Relaxed surfaces of ZrMgCu2O4 (C2/m)

Miller indices refer to the conventional cell with roughly a = 11.6 Å, b = 3.2 Å, c = 5.5 Å, beta = 99.1°. A slab's termination, or an adsorbate's site, needn't be the most stable one. Unless it was free, the lattice is the bulk crystal's, which may come from another functional.

A (111) slab (8 Cu, 4 Mg, 16 O and 4 Zr atoms), relaxed in r2SCAN:
32
Lattice="5.9995 0 0 0.0158 6.3634 0 0 0 24.0587" pbc="T T F"
O 0.473 0.036 7.619
O 0.368 3.296 7.602
Cu 2.198 0.119 8.16
Zr 5.454 1.619 8.208
Cu 2.093 3.245 8.168
Mg 5.317 4.887 8.222
O 3.889 3.237 8.547
O 3.965 0.144 8.558
O 5.511 1.74 10.228
O 5.45 4.843 10.25
Zr 4.037 3.333 10.613
Mg 4.212 0.122 10.72
Cu 1.264 1.746 10.755
Cu 1.181 4.862 10.822
O 2.992 1.697 11.287
O 2.94 4.924 11.348
O 4.704 3.298 12.711
O 4.637 0.161 12.772
Cu 0.464 3.36 13.237
Cu 0.365 0.113 13.304
Mg 3.416 1.736 13.339
Zr 3.607 4.889 13.446
O 2.117 0.118 13.831
O 2.194 3.38 13.809
O 3.664 1.714 15.5
O 3.755 4.985 15.512
Mg 2.328 3.335 15.837
Zr 2.175 0.239 15.85
Cu 5.431 1.74 15.898
Cu 5.551 4.977 15.891
O 1.156 1.823 16.439
O 1.276 4.927 16.457
